Relaxed structures: Fm-3m LiI(110) on P63/mmc BaAgSb(11-20)

6 cells of LiI(110) on 2 of BaAgSb(11-20), with [1-10] along [1-100]; the film is strained by +2.8% and −0.6% in the plane and −0.5% along its normal. The learned potential PET-MAD placed the film on the substrate, for up to three pairs of terminations. DFT then relaxed up to 6 Å on each side of the interface, with the rest of the substrate held and the rest of the film rigid, and the same atoms of each slab alone.

The interface (40 Ag, 40 Ba, 54 I, 54 Li and 40 Sb atoms), relaxed in r2SCAN+rVV10:
228
Lattice="8.3902 0 0 0 18.4167 0 0 0 56" pbc="T T F"
Sb 6.798 2.305 7.302
Sb 1.597 6.904 7.301
Sb 6.798 11.514 7.302
Sb 1.597 16.113 7.301
Ba 4.194 4.605 7.481
Ba 4.199 9.206 7.475
Ba 4.194 13.814 7.481
Ba 4.199 18.414 7.475
Ag 1.056 2.3 7.739
Ag 7.335 6.891 7.736
Ag 1.056 11.509 7.739
Ag 7.335 16.099 7.736
Sb 2.853 2.299 9.819
Ag 5.689 2.302 9.83
Ba 0 4.602 9.842
Ag 2.705 6.908 9.833
Sb 5.541 6.906 9.818
Ba 8.387 9.206 9.834
Sb 2.853 11.507 9.819
Ag 5.689 11.51 9.83
Ba 0 13.81 9.842
Ag 2.705 16.116 9.833
Sb 5.541 16.114 9.818
Ba 8.387 18.414 9.834
Ba 4.195 0 12.265
Ag 1.398 2.302 12.265
Sb 6.992 2.302 12.265
Ba 4.195 4.604 12.265
Sb 1.398 6.906 12.265
Ag 6.992 6.906 12.265
Ba 4.195 9.208 12.265
Ag 1.398 11.51 12.265
Sb 6.992 11.51 12.265
Ba 4.195 13.812 12.265
Sb 1.398 16.115 12.265
Ag 6.992 16.115 12.265
Ba 0 0 14.687
Sb 2.797 2.302 14.687
Ag 5.593 2.302 14.687
Ba 0 4.604 14.687
Ag 2.797 6.906 14.687
Sb 5.593 6.906 14.687
Ba 0 9.208 14.687
Sb 2.797 11.51 14.687
Ag 5.593 11.51 14.687
Ba 0 13.812 14.687
Ag 2.797 16.115 14.687
Sb 5.593 16.115 14.687
Ba 4.195 0 17.11
Ag 1.398 2.302 17.11
Sb 6.992 2.302 17.11
Ba 4.195 4.604 17.11
Sb 1.398 6.906 17.11
Ag 6.992 6.906 17.11
Ba 4.195 9.208 17.11
Ag 1.398 11.51 17.11
Sb 6.992 11.51 17.11
Ba 4.195 13.812 17.11
Sb 1.398 16.115 17.11
Ag 6.992 16.115 17.11
Ba 0 0 19.532
Sb 2.797 2.302 19.532
Ag 5.593 2.302 19.532
Ba 0 4.604 19.532
Ag 2.797 6.906 19.532
Sb 5.593 6.906 19.532
Ba 0 9.208 19.532
Sb 2.797 11.51 19.532
Ag 5.593 11.51 19.532
Ba 0 13.812 19.532
Ag 2.797 16.115 19.532
Sb 5.593 16.115 19.532
Ba 4.195 0 21.953
Ag 1.398 2.302 21.953
Sb 6.992 2.302 21.953
Ba 4.195 4.604 21.953
Sb 1.398 6.906 21.953
Ag 6.992 6.906 21.953
Ba 4.195 9.208 21.953
Ag 1.398 11.51 21.953
Sb 6.992 11.51 21.953
Ba 4.195 13.812 21.953
Sb 1.398 16.115 21.953
Ag 6.992 16.115 21.953
Ba 0 0 24.376
Sb 2.797 2.302 24.376
Ag 5.593 2.302 24.376
Ba 0 4.604 24.376
Ag 2.797 6.906 24.376
Sb 5.593 6.906 24.376
Ba 0 9.208 24.376
Sb 2.797 11.51 24.376
Ag 5.593 11.51 24.376
Ba 0 13.812 24.376
Ag 2.797 16.115 24.376
Sb 5.593 16.115 24.376
Ba 4.272 13.827 26.577
Ag 7.025 16.143 26.688
Ba 4.144 18.324 26.722
Ag 1.42 2.132 26.813
Ag 6.991 6.917 26.792
Ba 4.222 9.271 26.811
Sb 7.017 11.493 26.803
Ag 1.42 11.696 26.809
Sb 1.354 16.124 26.81
Sb 7.031 2.299 26.867
Ba 4.226 4.546 26.866
Sb 1.408 6.914 26.88
Sb 5.529 16.145 28.937
Ag 5.349 2.16 29.045
Ag 3.164 6.928 29.003
Ag 5.278 11.599 28.986
Ag 2.875 15.235 29.034
Ba 0.075 4.512 29.237
Ba 0.152 9.394 29.216
Sb 2.655 12.271 29.215
Sb 2.658 1.874 29.28
Sb 5.836 7.113 29.271
Ba 8.062 13.881 29.284
Ba 8.307 18.148 29.362
Li 3.916 17.901 30.264
I 6.624 11.074 31.533
I 2.233 16.29 31.81
I 6.438 3.666 31.919
Li 6.092 6.416 31.939
Li 2.508 12.514 31.999
Li 2.36 1.713 32.124
I 2.257 4.526 32.098
I 2.34 9.653 32.106
I 6.721 16.109 32.408
Li 2.291 7.083 32.81
Li 6.536 13.484 32.835
I 4.374 0.927 34.027
I 0.293 1.006 34.033
Li 0.11 3.953 34.024
Li 4.426 16.427 34.038
Li 4.458 3.86 34.129
I 8.353 7.1 34.134
I 4.538 7.058 34.247
Li 0.322 10.095 34.177
I 0.433 13.032 34.181
I 4.3 13.073 34.193
Li 0.364 16.548 34.159
Li 4.343 10.07 34.254
Li 2.33 0.974 36.125
Li 6.529 0.891 36.164
I 6.515 3.937 36.217
I 2.318 4.026 36.217
I 6.518 10.158 36.187
I 2.348 16.261 36.18
Li 2.29 6.99 36.308
I 2.321 9.996 36.288
Li 6.555 13.177 36.301
Li 2.323 13.331 36.334
I 6.516 16.232 36.318
Li 6.529 6.963 36.363
I 0.229 0.898 38.335
I 4.424 0.898 38.335
Li 0.229 3.967 38.335
Li 4.424 3.967 38.335
I 0.229 7.036 38.335
I 4.424 7.036 38.335
Li 0.229 10.106 38.335
Li 4.424 10.106 38.335
I 0.229 13.175 38.335
I 4.424 13.175 38.335
Li 0.229 16.245 38.335
Li 4.424 16.245 38.335
Li 2.326 0.898 40.434
Li 6.521 0.898 40.434
I 2.326 3.967 40.434
I 6.521 3.967 40.434
Li 2.326 7.036 40.434
Li 6.521 7.036 40.434
I 2.326 10.106 40.434
I 6.521 10.106 40.434
Li 2.326 13.175 40.434
Li 6.521 13.175 40.434
I 2.326 16.245 40.434
I 6.521 16.245 40.434
I 0.229 0.898 42.534
I 4.424 0.898 42.534
Li 0.229 3.967 42.534
Li 4.424 3.967 42.534
I 0.229 7.036 42.534
I 4.424 7.036 42.534
Li 0.229 10.106 42.534
Li 4.424 10.106 42.534
I 0.229 13.175 42.534
I 4.424 13.175 42.534
Li 0.229 16.245 42.534
Li 4.424 16.245 42.534
Li 2.327 0.908 44.526
Li 6.522 0.908 44.526
Li 2.327 7.046 44.526
Li 6.522 7.046 44.526
Li 2.327 13.185 44.526
Li 6.522 13.185 44.526
I 2.325 3.964 44.603
I 6.52 3.964 44.603
I 2.325 10.103 44.603
I 6.52 10.103 44.603
I 2.325 16.242 44.603
I 6.52 16.242 44.603
I 0.231 0.896 46.644
I 4.426 0.896 46.644
I 0.231 7.035 46.644
I 4.426 7.035 46.644
I 0.231 13.174 46.644
I 4.426 13.174 46.644
Li 0.238 3.978 46.903
Li 4.433 3.978 46.903
Li 0.238 10.117 46.903
Li 4.433 10.117 46.903
Li 0.238 16.255 46.903
Li 4.433 16.255 46.903
Li 2.328 0.913 48.419
Li 6.523 0.913 48.419
Li 2.328 7.052 48.419
Li 6.523 7.052 48.419
Li 2.328 13.191 48.419
Li 6.523 13.191 48.419
I 2.334 3.966 48.818
I 6.529 3.966 48.818
I 2.334 10.104 48.818
I 6.529 10.104 48.818
I 2.334 16.243 48.818
I 6.529 16.243 48.818

The strained slab of Fm-3m LiI(110) alone (54 I and 54 Li atoms), relaxed in r2SCAN+rVV10:
108
Lattice="8.3902 0 0 0 18.4167 0 0 0 30.24" pbc="T T F"
I 6.527 3.901 6.738
I 2.333 9.952 6.722
I 6.527 10.196 6.745
I 6.531 16.163 6.742
I 2.336 16.337 6.748
I 2.336 3.972 6.753
Li 2.331 1.222 7.207
Li 6.525 1.179 7.183
Li 2.329 7.204 7.174
Li 6.522 7.483 7.215
Li 6.528 13.353 7.174
Li 2.324 13.659 7.237
Li 0.276 10.13 8.648
Li 0.217 3.99 8.669
Li 4.454 3.97 8.665
Li 4.391 10.119 8.657
Li 0.215 16.287 8.675
Li 4.459 16.275 8.672
I 0.23 0.858 8.935
I 4.434 0.857 8.936
I 0.215 6.994 8.925
I 4.444 6.993 8.925
I 0.254 13.131 8.922
I 4.407 13.133 8.921
Li 2.335 0.916 11.044
I 2.332 3.944 10.967
I 6.528 3.944 10.964
Li 2.334 7.075 11.046
Li 6.526 7.063 11.043
I 2.335 10.077 10.962
I 6.527 10.094 10.961
Li 6.525 13.188 11.041
I 2.333 16.221 10.963
I 6.528 16.213 10.962
Li 6.529 0.954 11.054
Li 2.331 13.197 11.055
I 0.237 0.878 13.035
I 4.432 0.878 13.035
Li 0.237 3.947 13.035
Li 4.432 3.947 13.035
I 0.237 7.017 13.035
I 4.432 7.017 13.035
Li 0.237 10.086 13.035
Li 4.432 10.086 13.035
I 0.237 13.156 13.035
I 4.432 13.156 13.035
Li 0.237 16.225 13.035
Li 4.432 16.225 13.035
Li 2.334 0.878 15.134
Li 6.529 0.878 15.134
I 2.334 3.947 15.134
I 6.529 3.947 15.134
Li 2.334 7.017 15.134
Li 6.529 7.017 15.134
I 2.334 10.086 15.134
I 6.529 10.086 15.134
Li 2.334 13.156 15.134
Li 6.529 13.156 15.134
I 2.334 16.225 15.134
I 6.529 16.225 15.134
I 0.237 0.878 17.233
I 4.432 0.878 17.233
Li 0.237 3.947 17.233
Li 4.432 3.947 17.233
I 0.237 7.017 17.233
I 4.432 7.017 17.233
Li 0.237 10.086 17.233
Li 4.432 10.086 17.233
I 0.237 13.156 17.233
I 4.432 13.156 17.233
Li 0.237 16.225 17.233
Li 4.432 16.225 17.233
Li 2.335 0.888 19.225
Li 6.53 0.888 19.225
Li 2.335 7.027 19.225
Li 6.53 7.027 19.225
Li 2.335 13.166 19.225
Li 6.53 13.166 19.225
I 2.333 3.945 19.302
I 6.528 3.945 19.302
I 2.333 10.084 19.302
I 6.528 10.084 19.302
I 2.333 16.222 19.302
I 6.528 16.222 19.302
I 0.239 0.876 21.343
I 4.434 0.876 21.343
I 0.239 7.015 21.343
I 4.434 7.015 21.343
I 0.239 13.154 21.343
I 4.434 13.154 21.343
Li 0.246 3.958 21.602
Li 4.441 3.958 21.602
Li 0.246 10.097 21.602
Li 4.441 10.097 21.602
Li 0.246 16.236 21.602
Li 4.441 16.236 21.602
Li 2.336 0.894 23.119
Li 6.531 0.894 23.119
Li 2.336 7.033 23.119
Li 6.531 7.033 23.119
Li 2.336 13.172 23.119
Li 6.531 13.172 23.119
I 2.342 3.946 23.518
I 6.537 3.946 23.518
I 2.342 10.085 23.518
I 6.537 10.085 23.518
I 2.342 16.224 23.518
I 6.537 16.224 23.518
